Relaxed structures from a DFT study of F on O's site in a stack of amorphous HfO2 between W(110) electrodes

They can include metastable forms and reference structures, such as a clean host or a free molecule. Learned potentials proposed many of the starting structures, and made any amorphous part.

A periodic cell (FHf52O103W80), relaxed in r2SCAN:
236
Lattice="10.3903 0 0 -0.9665 10.9352 0 0.1414 0.2053 28.308" pbc="T T T"
W 7.908 0.455 0.148
W 2.585 1.857 0.128
W -0.08 2.635 0.143
W 4.94 3.911 0.093
W 7.4 5.869 0.128
W 1.817 10.099 0.11
W 5.195 1.183 0.18
W 4.454 9.413 0.16
W 3.489 5.65 2.24
W 0.832 6.33 2.182
W 8.587 7.003 2.243
W 5.902 7.671 2.228
W 0.561 9.061 2.196
W 3.976 0.176 2.336
W 1.314 0.853 2.296
W 9.043 1.524 2.294
W 6.417 2.23 2.302
W 3.752 2.92 2.304
W 1.072 3.591 2.283
W 8.816 4.261 2.296
W 6.145 4.937 2.255
W 3.225 8.35 2.267
W 8.323 9.707 2.25
W 5.672 10.405 2.305
W 7.855 0.512 4.522
W 5.187 1.199 4.544
W 2.52 1.886 4.536
W -0.119 2.55 4.54
W 7.604 3.246 4.533
W 4.952 3.926 4.527
W 2.288 4.617 4.504
W -0.365 5.286 4.508
W 7.358 5.976 4.477
W 4.708 6.648 4.484
W 2.027 7.352 4.488
W -0.617 8.023 4.48
W 7.118 8.708 4.481
W 4.455 9.388 4.499
W 1.783 10.084 4.518
W -0.856 10.759 4.524
W 8.824 4.257 6.724
W 0.848 6.327 6.726
W 8.547 7.001 6.7
W 5.901 7.668 6.688
W 3.21 8.363 6.724
W 5.671 10.429 6.714
W 3.951 0.196 6.756
W 1.315 0.86 6.802
W 9.036 1.551 6.812
W 6.427 2.204 6.809
W 3.751 2.909 6.797
W 1.126 3.561 6.788
W 6.187 4.93 6.78
W 3.484 5.647 6.757
W 0.595 9.054 6.766
W 8.316 9.75 6.754
W 4.521 9.449 8.814
W 4.974 3.922 8.921
W -0.347 5.283 8.856
W 7.351 5.907 8.913
W 4.753 6.782 8.888
W 9.64 7.898 8.88
W 7.078 8.721 8.905
W 5.129 1.149 8.999
W -0.044 2.665 9.003
W 2.345 4.747 8.961
W 2.092 7.371 9.041
W 1.788 10.06 8.988
W -0.816 10.787 8.96
W 7.828 0.439 9.103
W 2.564 1.797 9.183
W 7.636 3.229 9.22
O 8.246 8.467 10.611
F 3.972 4.351 10.745
O 1.813 8.727 10.698
O 3.964 1.619 10.835
O 1.153 2.284 10.798
O 8.05 0.34 11.144
O 7.614 2.908 11.185
O -0.658 10.871 11.25
Hf -0.207 8.851 11.396
Hf 3.816 9.018 11.528
Hf 9.445 1.8 11.564
Hf 0.369 5.263 11.631
Hf 6.001 1.604 11.788
Hf 5.399 5.673 11.845
O 5.541 7.787 12.11
Hf 6.906 9.318 12.056
Hf 2.117 0.93 12.18
O 2.225 5.359 12.2
O 7.252 5.523 12.218
O 5.105 10.415 12.306
O -0.097 7.044 12.363
O 9.734 3.713 12.515
O 2.611 10.456 12.465
O 5.513 3.582 12.592
O 3.051 7.944 13.1
O 8.805 8.844 13.078
O 7.529 1.811 13.343
O 0.09 1.423 13.403
O 2.468 2.483 13.402
Hf 7.62 3.906 13.435
O 0.559 10.233 13.623
O 5.04 1.432 13.816
O 4.541 5.574 13.912
O 7.064 10.207 13.895
Hf 2.445 6.161 14.004
O 0.428 5.343 14.086
Hf 4.234 3.219 14.338
Hf 9.556 7.182 14.327
Hf 2.333 9.429 14.257
Hf 0.623 3.332 14.372
Hf 9.056 10.558 14.427
Hf 6.6 0.489 14.698
O 8.14 5.783 14.718
O 1.174 7.691 14.756
O 9.011 3.374 14.961
O 6.238 3.787 15.076
O 2.491 4.346 15.095
O 4.214 9.936 15.153
O 9.104 8.844 15.619
Hf 5.452 6.065 15.772
O 3.495 7.152 15.807
O 6.144 7.986 15.917
O 8.647 0.306 15.974
O 0.83 0.678 16.084
O 3.479 2.112 16.105
O 1.798 9.557 16.279
Hf 9.021 4.819 16.438
O -0.334 6.508 16.389
O 0.465 3.571 16.51
O 6.358 1.403 16.553
O 4.513 4.458 16.682
Hf 1.316 7.565 16.94
Hf 4.311 8.752 16.853
Hf 7.601 9.135 16.947
O 7.012 5.296 17.025
Hf 2.649 0.597 17.115
Hf 6.204 3.329 17.185
Hf 2.52 3.937 17.21
Hf 9.759 1.424 17.269
O 8.376 3.006 17.572
O 2.038 5.848 17.775
O 5.836 9.753 17.771
O 3.4 10.553 17.816
O 5.078 6.811 17.971
O 1.865 2.242 18.146
O 7.836 7.743 18.313
O 8.454 10.525 18.281
O 2.976 8.169 18.441
Hf 6.018 0.564 18.468
O 0.43 8.211 18.578
O 5.13 2.364 18.654
O 8.989 5.411 18.75
Hf 6.703 6.11 18.989
O 3.464 4.304 19.123
O 1.247 11.034 19.165
O 9.891 1.732 19.389
O 6.737 4.088 19.377
Hf 3.372 6.332 19.436
Hf 9.416 7.36 19.62
Hf 8.927 3.601 19.664
O 7.431 0.99 19.827
Hf 2.632 9.706 19.753
O 0.653 3.844 19.927
Hf 1.584 1.917 20.156
O 4.189 10.867 20.235
Hf 8.183 10.848 20.305
Hf 4.86 3.603 20.415
O 5.157 5.905 20.444
O 9.129 9.072 20.684
O 7.533 6.88 20.784
O 3.431 2.102 20.995
O 2.331 5.96 21.053
O 3.932 8.285 21.064
O -0.233 6.522 21.25
O 6.54 9.666 21.338
O 0.581 0.426 21.368
O 9.022 4.29 21.476
O 1.64 9.466 21.503
Hf 6.481 0.609 21.714
O 6.166 2.597 21.734
Hf 0.871 4.852 21.689
Hf 5.773 7.773 21.765
O 8.541 1.135 22.098
O 1.298 2.809 22.243
O 4.23 4.071 22.414
Hf -0.224 9.355 22.398
Hf 8.531 5.937 22.672
O 4.674 0.22 22.761
Hf 10.254 1.493 23.031
O 6.473 6.157 23.008
Hf 3.115 9.245 23
Hf 3.49 2.176 23.129
O 9.254 7.788 23.267
Hf 5.983 4.092 23.457
O 4.972 8.506 23.506
O 0.022 5.308 23.622
O 7.953 4.088 23.722
O 9.172 10.529 23.762
O 1.16 8.807 23.876
O 2.096 0.976 24.13
O 5.297 2.3 24.312
O 10.176 2.548 24.72
O 2.84 3.508 24.73
O 2.149 6.493 24.843
Hf 0.244 7.097 24.818
O 6.361 10.881 24.897
O 3.144 9.68 24.987
O 8.637 6.16 25.104
O 5.485 4.854 25.238
Hf 9.156 4.174 25.423
Hf 1.154 10.186 25.612
Hf 3.494 5.344 25.667
Hf 5.014 9.22 25.658
Hf 8.228 10.165 25.68
Hf 6.444 1.53 25.817
Hf 1.562 2.36 25.846
O 7.039 8.498 25.807
Hf 6.727 6.455 25.887
O -0.481 8.834 25.882
O 4.735 7.145 26.011
O 7.688 3.059 26.149
O 0.453 0.409 26.191
O 2.886 0.882 26.705
O 0.497 4.162 26.69
O 4.475 10.983 26.784
O 0.493 6.907 27.003
W 7.756 3.381 28.247
W 4.761 6.936 28.246
W -0.517 8.329 28.172
W 2.51 4.7 28.292
W -0.249 5.471 28.292
W 2.161 7.522 28.28
W 7.225 8.846 28.28
W -0.757 11.082 28.282

A periodic cell (FHf52O103W80), relaxed in r2SCAN:
236
Lattice="10.3903 0 0 -0.9665 10.9352 0 0.1414 0.2053 28.308" pbc="T T T"
W 7.888 0.422 0.144
W 2.563 1.826 0.132
W -0.104 2.606 0.14
W 4.92 3.881 0.094
W 7.38 5.842 0.127
W 1.796 10.068 0.106
W 5.173 1.153 0.179
W 4.434 9.383 0.157
W 3.466 5.618 2.238
W 0.804 6.295 2.179
W 8.56 6.969 2.243
W 5.877 7.639 2.23
W 0.537 9.024 2.194
W 8.299 9.672 2.25
W 3.951 0.14 2.334
W 1.291 0.815 2.295
W 9.018 1.488 2.288
W 6.391 2.195 2.298
W 3.727 2.887 2.303
W 1.047 3.558 2.276
W 8.785 4.226 2.293
W 6.117 4.905 2.256
W 3.198 8.314 2.268
W 5.648 10.367 2.306
W 7.828 0.472 4.52
W 5.161 1.16 4.538
W 2.491 1.85 4.529
W -0.148 2.511 4.525
W 7.575 3.209 4.524
W 4.923 3.89 4.527
W 2.255 4.584 4.495
W -0.397 5.25 4.499
W 7.326 5.94 4.483
W 4.676 6.611 4.498
W 1.999 7.316 4.494
W -0.649 7.989 4.481
W 7.09 8.665 4.485
W 4.427 9.345 4.503
W 1.758 10.043 4.524
W -0.883 10.72 4.519
W 8.789 4.214 6.709
W 0.798 6.296 6.715
W 8.507 6.962 6.7
W 5.861 7.619 6.716
W 3.19 8.313 6.749
W 5.651 10.37 6.698
W 3.916 0.153 6.752
W 1.295 0.823 6.804
W 9.017 1.507 6.796
W 6.394 2.17 6.805
W 3.719 2.872 6.784
W 1.084 3.536 6.757
W 6.132 4.89 6.802
W 3.46 5.608 6.764
W 0.563 9.019 6.766
W 8.288 9.708 6.759
W 4.51 9.408 8.795
W 5.184 1.093 8.919
W 2.235 4.669 8.883
W 9.957 5.242 8.852
W 7.287 5.86 8.911
W 9.615 7.866 8.887
W 7.038 8.685 8.917
W -0.063 2.617 8.988
W 4.82 3.85 9.025
W 4.674 6.548 8.998
W 1.941 7.348 9.017
W 1.781 10.07 9.028
W -0.822 10.76 8.964
W 7.804 0.426 9.084
W 2.543 1.785 9.181
W 7.647 3.217 9.17
O 4.31 2.139 10.503
O 8.269 8.434 10.606
O 1.847 8.72 10.712
O 1.13 2.295 10.822
F 3.877 6.897 11.012
O 8.003 0.428 11.116
O 7.608 2.977 11.146
O -0.744 10.857 11.269
Hf -0.176 8.84 11.379
Hf 9.418 1.848 11.565
Hf 0.397 5.262 11.609
Hf 3.878 9.09 11.564
Hf 6.066 1.674 11.742
Hf 5.514 5.777 11.927
Hf 6.995 9.388 12.047
Hf 1.979 0.919 12.234
O 2.251 5.238 12.217
O 7.376 5.603 12.273
O 5.701 7.916 12.261
O 5.139 10.499 12.345
O -0.005 7.055 12.367
O 2.619 10.583 12.438
O 5.484 3.716 12.53
O 9.743 3.747 12.524
O 3.074 8.026 13.145
O 8.839 8.838 13.09
O 7.567 1.892 13.312
O 0.107 1.442 13.401
O 2.478 2.492 13.394
Hf 7.679 3.972 13.472
O 0.56 10.239 13.619
O 5.087 1.524 13.758
O 4.563 5.651 13.931
O 7.131 10.31 13.866
Hf 2.46 6.207 13.97
O 0.446 5.378 14.102
Hf 4.241 3.281 14.293
Hf 9.587 7.2 14.327
Hf 2.349 9.498 14.26
Hf 0.66 3.377 14.379
Hf 9.076 10.571 14.457
Hf 6.608 0.535 14.649
O 8.177 5.803 14.76
O 1.194 7.732 14.759
O 9.047 3.402 14.978
O 6.245 3.819 15.054
O 2.52 4.398 15.083
O 4.231 10.001 15.147
O 9.112 8.86 15.631
Hf 5.458 6.112 15.8
O 3.5 7.189 15.827
O 6.15 8.034 15.92
O 8.66 0.315 15.994
O 0.848 0.705 16.089
O 3.493 2.15 16.078
O 1.824 9.596 16.276
O -0.3 6.541 16.406
O 6.371 1.425 16.526
O 0.505 3.609 16.512
Hf 9.059 4.851 16.468
O 4.534 4.489 16.688
Hf 4.322 8.801 16.847
Hf 1.352 7.592 16.939
O 7.03 5.312 17.028
Hf 7.611 9.154 16.963
Hf 2.677 0.644 17.111
Hf 6.219 3.35 17.16
Hf 2.549 3.975 17.212
Hf 9.769 1.432 17.277
O 8.395 3.016 17.573
O 2.063 5.879 17.788
O 5.849 9.769 17.797
O 3.419 10.595 17.808
O 5.1 6.831 17.973
O 1.908 2.278 18.153
O 7.86 7.749 18.313
O 8.472 10.536 18.291
O 3.005 8.205 18.437
Hf 6.042 0.595 18.46
O 5.146 2.392 18.636
O 0.468 8.229 18.591
O 9.012 5.416 18.748
Hf 6.72 6.122 18.993
O 3.488 4.338 19.128
O 1.256 11.056 19.155
O 9.909 1.743 19.391
O 6.756 4.103 19.386
Hf 3.389 6.368 19.45
Hf 9.445 7.37 19.613
Hf 8.933 3.603 19.668
Hf 2.64 9.734 19.746
O 7.449 1.013 19.827
O 0.666 3.854 19.93
Hf 1.595 1.932 20.156
O 4.206 10.89 20.222
Hf 8.195 10.855 20.314
Hf 4.872 3.616 20.411
O 5.174 5.927 20.45
O 9.136 9.076 20.679
O 7.551 6.887 20.785
O 3.446 2.111 20.986
O 3.944 8.291 21.05
O 2.343 5.973 21.06
O -0.219 6.534 21.252
O 6.547 9.676 21.337
O 0.594 0.427 21.365
O 9.034 4.298 21.475
O 1.647 9.47 21.494
Hf 6.488 0.616 21.711
O 6.176 2.604 21.733
Hf 0.882 4.861 21.691
Hf 5.783 7.775 21.761
O 8.554 1.139 22.101
O 1.313 2.812 22.242
O 4.233 4.074 22.411
Hf -0.218 9.345 22.395
O 4.679 0.218 22.749
Hf 8.534 5.938 22.668
Hf 10.271 1.486 23.032
O 6.477 6.152 23.002
Hf 3.118 9.244 22.992
Hf 3.489 2.178 23.122
O 9.249 7.787 23.268
Hf 5.988 4.087 23.453
O 4.97 8.496 23.501
O 0.025 5.307 23.62
O 7.958 4.084 23.716
O 9.177 10.518 23.758
O 1.165 8.792 23.868
O 2.091 0.972 24.122
O 5.295 2.293 24.306
O 10.178 2.543 24.718
O 2.838 3.499 24.728
Hf 0.241 7.086 24.819
O 2.144 6.483 24.855
O 6.354 10.867 24.898
O 3.142 9.68 24.976
O 8.634 6.15 25.103
O 5.482 4.845 25.231
Hf 9.147 4.162 25.421
Hf 1.146 10.174 25.606
Hf 3.491 5.33 25.668
Hf 5.005 9.203 25.655
Hf 8.22 10.15 25.675
Hf 6.432 1.516 25.816
Hf 1.561 2.348 25.845
O 7.03 8.485 25.805
Hf 6.723 6.444 25.884
O -0.486 8.82 25.878
O 4.728 7.129 26.01
O 7.678 3.044 26.14
O 0.445 0.395 26.188
O 2.878 0.862 26.702
O 0.485 4.138 26.695
O 4.47 10.96 26.787
O 0.473 6.881 27.001
W 7.736 3.348 28.242
W 4.745 6.91 28.243
W -0.536 8.3 28.169
W 2.495 4.671 28.288
W -0.269 5.446 28.29
W 2.149 7.498 28.278
W 7.208 8.818 28.278
W -0.778 11.053 28.28

A periodic cell (FHf52O103W80), relaxed in r2SCAN:
236
Lattice="10.3903 0 0 -0.9665 10.9352 0 0.1414 0.2053 28.308" pbc="T T T"
W 7.915 0.435 0.147
W 2.593 1.84 0.127
W -0.073 2.617 0.143
W 4.952 3.892 0.092
W 7.41 5.848 0.126
W 1.825 10.082 0.106
W 5.203 1.165 0.178
W 4.462 9.394 0.156
W 3.498 5.626 2.241
W 0.839 6.307 2.183
W 8.595 6.981 2.24
W 5.91 7.648 2.227
W 0.57 9.038 2.193
W 3.983 0.152 2.332
W 1.323 0.832 2.295
W 9.052 1.502 2.29
W 6.424 2.208 2.3
W 3.761 2.9 2.305
W 1.08 3.57 2.282
W 8.821 4.238 2.295
W 6.153 4.916 2.258
W 3.231 8.326 2.266
W 8.332 9.686 2.251
W 5.681 10.381 2.302
W 7.867 0.488 4.518
W 5.196 1.176 4.54
W 2.529 1.863 4.533
W -0.109 2.529 4.535
W 7.616 3.222 4.525
W 4.962 3.901 4.535
W 2.297 4.593 4.507
W -0.358 5.264 4.506
W 7.365 5.951 4.483
W 4.714 6.623 4.492
W 2.037 7.326 4.493
W -0.61 8.001 4.48
W 7.129 8.679 4.476
W 4.464 9.36 4.497
W 1.79 10.06 4.515
W -0.846 10.736 4.518
W 3.959 0.166 6.745
W 8.829 4.232 6.718
W 0.851 6.311 6.724
W 8.554 6.978 6.699
W 5.906 7.634 6.696
W 3.216 8.34 6.729
W 8.327 9.722 6.748
W 5.689 10.382 6.693
W 1.33 0.839 6.806
W 9.055 1.524 6.798
W 6.434 2.185 6.802
W 3.762 2.892 6.814
W 1.132 3.547 6.779
W 6.186 4.896 6.798
W 3.496 5.615 6.776
W 0.603 9.035 6.768
W 4.532 9.413 8.821
W 5.216 1.093 8.895
W -0.343 5.272 8.853
W 7.337 5.879 8.919
W 4.756 6.725 8.88
W 9.646 7.884 8.884
W 7.082 8.702 8.908
W -0.033 2.64 8.995
W 2.303 4.751 8.967
W 1.812 10.075 9.024
W -0.809 10.763 8.961
W 7.846 0.429 9.078
W 4.916 3.823 9.062
W 2.082 7.377 9.053
W 2.556 1.777 9.157
W 7.655 3.23 9.177
O 4.344 2.096 10.468
O 8.232 8.447 10.615
O 1.804 8.746 10.723
O 1.142 2.294 10.816
F 3.945 4.577 10.806
O 8.018 0.386 11.137
O 7.628 2.946 11.162
O -0.724 10.864 11.245
Hf -0.226 8.846 11.397
Hf 3.8 9.091 11.528
Hf 9.42 1.837 11.551
Hf 0.317 5.284 11.616
Hf 6.078 1.645 11.753
Hf 5.462 5.745 11.87
Hf 6.902 9.353 12.037
O 5.535 7.841 12.13
Hf 1.962 0.92 12.241
O 2.149 5.364 12.235
O 7.317 5.575 12.241
O 5.096 10.466 12.305
O -0.116 7.058 12.385
O 9.727 3.735 12.535
O 2.587 10.586 12.45
O 5.56 3.643 12.594
O 3.027 8 13.095
O 8.774 8.856 13.082
O 7.558 1.85 13.335
O 0.093 1.43 13.392
O 2.463 2.506 13.381
Hf 7.629 3.947 13.462
O 0.521 10.213 13.611
O 5.064 1.487 13.772
O 4.536 5.616 13.905
O 7.045 10.244 13.88
Hf 2.428 6.198 14.005
O 0.397 5.377 14.159
Hf 4.231 3.254 14.297
Hf 9.543 7.204 14.344
Hf 2.319 9.476 14.252
Hf 0.627 3.376 14.384
Hf 9.017 10.565 14.43
Hf 6.583 0.527 14.682
O 8.131 5.801 14.748
O 1.166 7.725 14.762
O 9.016 3.385 14.984
O 6.225 3.819 15.083
O 2.497 4.379 15.087
O 4.203 9.977 15.141
O 9.089 8.873 15.623
Hf 5.451 6.087 15.779
O 3.488 7.181 15.809
O 6.136 8.013 15.915
O 8.632 0.319 15.971
O 0.823 0.716 16.079
O 3.486 2.14 16.074
O 1.791 9.593 16.266
O -0.35 6.561 16.424
O 6.354 1.427 16.545
O 0.476 3.606 16.524
Hf 9.036 4.847 16.458
O 4.513 4.496 16.7
Hf 4.307 8.781 16.843
Hf 1.318 7.597 16.947
O 7.014 5.316 17.032
Hf 7.589 9.15 16.96
Hf 2.653 0.641 17.103
Hf 6.201 3.353 17.182
Hf 2.53 3.978 17.214
Hf 9.742 1.439 17.26
O 8.372 3.025 17.576
O 2.037 5.882 17.783
O 5.829 9.774 17.775
O 3.393 10.585 17.801
O 5.083 6.838 17.975
O 1.907 2.279 18.153
O 7.841 7.758 18.319
O 8.449 10.541 18.276
O 2.984 8.2 18.43
Hf 6.011 0.589 18.464
O 5.123 2.388 18.649
O 0.453 8.241 18.604
O 8.994 5.421 18.751
Hf 6.703 6.126 18.991
O 3.47 4.343 19.131
O 1.234 11.056 19.151
O 9.896 1.745 19.378
O 6.736 4.105 19.383
Hf 3.377 6.369 19.45
Hf 9.426 7.372 19.618
Hf 8.925 3.609 19.664
Hf 2.614 9.73 19.738
O 7.431 1.005 19.819
O 0.653 3.856 19.926
Hf 1.584 1.934 20.152
O 4.181 10.881 20.224
Hf 8.183 10.859 20.304
Hf 4.857 3.62 20.415
O 5.162 5.931 20.451
O 9.125 9.082 20.681
O 7.541 6.89 20.785
O 3.432 2.114 20.99
O 2.332 5.976 21.061
O 3.931 8.289 21.051
O -0.231 6.534 21.25
O 6.536 9.676 21.329
O 0.581 0.434 21.362
O 9.023 4.3 21.475
O 1.638 9.479 21.495
Hf 6.477 0.616 21.704
O 6.165 2.604 21.731
Hf 0.873 4.862 21.689
Hf 5.774 7.776 21.759
O 8.541 1.142 22.091
O 1.3 2.817 22.24
O 4.23 4.078 22.415
Hf -0.225 9.357 22.396
Hf 8.531 5.943 22.671
O 4.675 0.223 22.752
Hf 10.255 1.497 23.026
O 6.474 6.155 23.002
Hf 3.115 9.247 22.989
Hf 3.492 2.179 23.125
O 9.252 7.793 23.267
Hf 5.987 4.092 23.453
O 4.971 8.503 23.499
O 0.024 5.311 23.619
O 7.956 4.087 23.719
O 9.173 10.532 23.757
O 1.165 8.802 23.866
O 2.099 0.975 24.123
O 5.3 2.297 24.308
O 10.181 2.545 24.717
O 2.843 3.504 24.729
O 2.151 6.489 24.849
Hf 0.248 7.094 24.816
O 6.365 10.873 24.899
O 3.148 9.681 24.977
O 8.638 6.158 25.099
O 5.49 4.847 25.237
Hf 9.156 4.171 25.419
Hf 1.159 10.181 25.607
Hf 3.498 5.338 25.668
Hf 5.015 9.211 25.652
Hf 8.233 10.158 25.677
Hf 6.444 1.524 25.814
Hf 1.566 2.354 25.844
O 7.043 8.492 25.814
Hf 6.731 6.449 25.889
O -0.474 8.829 25.875
O 4.738 7.137 26.009
O 7.702 3.04 26.146
O 0.458 0.402 26.19
O 2.893 0.874 26.699
O 0.493 4.14 26.686
O 4.483 10.968 26.785
O 0.491 6.892 26.999
W 7.764 3.361 28.247
W 4.771 6.918 28.249
W -0.51 8.31 28.174
W 2.525 4.687 28.297
W -0.237 5.455 28.291
W 2.173 7.508 28.277
W 7.232 8.826 28.275
W -0.749 11.062 28.282

A periodic cell (FHf52O103W80), relaxed in r2SCAN:
236
Lattice="10.3903 0 0 -0.9665 10.9352 0 0.1414 0.2053 28.308" pbc="T T T"
W 7.896 0.455 0.146
W 2.572 1.853 0.128
W -0.094 2.632 0.14
W 4.927 3.907 0.09
W 7.384 5.867 0.124
W 1.805 10.095 0.105
W 5.182 1.181 0.177
W 4.444 9.411 0.158
W 3.475 5.648 2.234
W 0.819 6.326 2.177
W 8.573 7.006 2.235
W 5.889 7.67 2.227
W 0.548 9.06 2.192
W 8.308 9.709 2.248
W 3.962 0.176 2.336
W 1.301 0.85 2.295
W 9.028 1.521 2.289
W 6.402 2.227 2.3
W 3.738 2.919 2.3
W 1.058 3.588 2.277
W 8.8 4.259 2.292
W 6.131 4.934 2.25
W 3.211 8.349 2.262
W 5.657 10.402 2.303
W 7.837 0.509 4.524
W 5.172 1.196 4.545
W 2.507 1.884 4.536
W -0.136 2.547 4.535
W 7.587 3.239 4.528
W 4.934 3.922 4.522
W 2.271 4.616 4.495
W -0.385 5.285 4.497
W 7.34 5.97 4.474
W 4.691 6.648 4.477
W 2.01 7.353 4.482
W -0.638 8.023 4.468
W 7.099 8.704 4.48
W 4.438 9.386 4.499
W 1.768 10.081 4.518
W -0.873 10.757 4.52
W 8.808 4.251 6.72
W 3.471 5.652 6.743
W 0.816 6.338 6.706
W 8.529 6.999 6.689
W 5.884 7.66 6.686
W 3.2 8.353 6.723
W 5.655 10.423 6.716
W 3.94 0.192 6.758
W 1.305 0.861 6.799
W 9.019 1.546 6.809
W 6.408 2.203 6.817
W 3.735 2.904 6.803
W 1.102 3.567 6.77
W 6.168 4.924 6.768
W 0.579 9.054 6.759
W 8.298 9.747 6.753
W 4.503 9.414 8.806
W 2.269 4.761 8.892
W -0.386 5.273 8.865
W 7.335 5.889 8.882
W 4.724 6.703 8.927
W 9.62 7.894 8.87
W 7.054 8.706 8.905
W -0.825 10.785 8.948
W 5.124 1.111 9.017
W -0.06 2.651 8.988
W 4.969 3.946 8.954
W 2.057 7.346 9.034
W 1.765 10.053 8.975
W 7.816 0.437 9.102
W 2.543 1.771 9.206
W 7.599 3.229 9.219
F 3.375 3.804 10.383
O 8.239 8.461 10.609
O 1.819 8.73 10.694
O 3.962 1.453 10.845
O 1.154 2.26 10.798
O 8.066 0.358 11.139
O 7.622 2.936 11.198
O -0.637 10.854 11.264
Hf -0.2 8.828 11.37
Hf 3.83 9.044 11.534
Hf 9.463 1.813 11.55
Hf 0.467 5.258 11.633
Hf 5.994 1.642 11.776
Hf 5.431 5.747 11.914
Hf 6.933 9.356 12.048
O 5.568 7.834 12.133
Hf 2.121 0.909 12.206
O 2.348 5.376 12.194
O 7.267 5.552 12.257
O 5.114 10.45 12.31
O -0.057 7.032 12.35
O 5.383 3.633 12.485
O 9.77 3.727 12.506
O 2.611 10.432 12.493
O 3.084 7.95 13.106
O 8.834 8.844 13.078
O 7.509 1.848 13.342
O 0.087 1.43 13.405
O 2.462 2.488 13.399
Hf 7.677 3.918 13.44
O 0.585 10.273 13.681
O 5.04 1.46 13.798
O 4.577 5.611 13.946
O 7.09 10.246 13.879
O 0.485 5.341 14.046
Hf 2.48 6.176 14.011
Hf 4.24 3.245 14.308
Hf 9.583 7.185 14.316
Hf 2.35 9.424 14.272
Hf 0.65 3.332 14.374
Hf 9.075 10.566 14.439
Hf 6.597 0.498 14.677
O 8.184 5.779 14.72
O 1.189 7.698 14.753
O 9.035 3.386 14.955
O 6.247 3.785 15.034
O 2.521 4.354 15.093
O 4.223 9.952 15.157
O 9.11 8.837 15.619
Hf 5.462 6.088 15.8
O 3.498 7.173 15.819
O 6.151 8.008 15.916
O 8.658 0.3 15.985
O 0.838 0.681 16.096
O 3.481 2.122 16.103
O 1.818 9.556 16.298
O -0.301 6.503 16.377
O 6.366 1.401 16.538
O 0.488 3.588 16.503
Hf 9.046 4.824 16.45
O 4.536 4.46 16.686
Hf 1.336 7.567 16.944
Hf 4.317 8.773 16.863
Hf 7.612 9.139 16.949
O 7.028 5.293 17.015
Hf 2.662 0.604 17.117
Hf 6.217 3.327 17.162
Hf 2.541 3.934 17.209
Hf 9.769 1.413 17.283
O 8.391 3 17.567
O 2.061 5.851 17.775
O 5.848 9.752 17.79
O 3.417 10.567 17.82
O 5.092 6.812 17.964
O 1.872 2.245 18.147
O 7.851 7.735 18.305
O 8.465 10.522 18.292
Hf 6.038 0.573 18.469
O 2.992 8.177 18.451
O 5.149 2.373 18.641
O 0.442 8.204 18.579
O 9.003 5.407 18.745
Hf 6.715 6.107 18.988
O 3.473 4.304 19.125
O 1.26 11.037 19.166
O 9.901 1.732 19.398
O 6.753 4.089 19.378
Hf 3.379 6.333 19.439
Hf 9.426 7.362 19.62
Hf 8.932 3.597 19.666
O 7.445 1.001 19.832
Hf 2.647 9.715 19.758
O 0.661 3.845 19.929
Hf 1.594 1.92 20.158
O 4.206 10.877 20.234
Hf 8.191 10.849 20.316
Hf 4.872 3.604 20.412
O 5.166 5.905 20.439
O 9.137 9.072 20.683
O 7.54 6.882 20.779
O 3.443 2.102 20.991
O 2.336 5.965 21.053
O 3.944 8.29 21.066
O -0.228 6.522 21.251
O 6.55 9.671 21.341
O 0.592 0.425 21.37
O 9.029 4.291 21.475
O 1.649 9.467 21.503
Hf 6.49 0.614 21.72
O 6.176 2.601 21.734
Hf 0.877 4.853 21.69
Hf 5.781 7.778 21.766
O 8.552 1.137 22.104
O 1.31 2.811 22.243
O 4.234 4.072 22.408
Hf -0.217 9.352 22.399
Hf 8.536 5.936 22.671
O 4.68 0.22 22.759
Hf 10.268 1.492 23.035
O 6.477 6.157 23.003
Hf 3.12 9.245 23.002
Hf 3.491 2.18 23.127
O 9.254 7.789 23.264
Hf 5.985 4.095 23.455
O 4.978 8.506 23.508
O 0.023 5.309 23.622
O 7.955 4.09 23.719
O 9.176 10.526 23.76
O 1.164 8.803 23.874
O 2.091 0.98 24.125
O 5.296 2.302 24.309
O 10.176 2.551 24.72
O 2.84 3.509 24.727
O 2.146 6.493 24.845
Hf 0.242 7.097 24.819
O 6.358 10.879 24.896
O 3.143 9.682 24.985
O 8.634 6.161 25.102
O 5.482 4.857 25.233
Hf 9.152 4.175 25.424
Hf 1.149 10.184 25.612
Hf 3.492 5.344 25.667
Hf 5.01 9.22 25.661
Hf 8.226 10.166 25.675
Hf 6.44 1.529 25.816
Hf 1.562 2.361 25.845
O 7.037 8.502 25.826
Hf 6.724 6.456 25.885
O -0.486 8.834 25.875
O 4.731 7.145 26.011
O 7.679 3.063 26.143
O 0.448 0.41 26.188
O 2.88 0.882 26.702
O 0.496 4.164 26.691
O 4.468 10.982 26.783
O 0.481 6.907 27.001
W 7.744 3.378 28.241
W 4.751 6.933 28.242
W -0.528 8.325 28.178
W 2.495 4.696 28.285
W -0.261 5.469 28.29
W 2.151 7.523 28.276
W 7.214 8.844 28.271
W -0.769 11.079 28.28
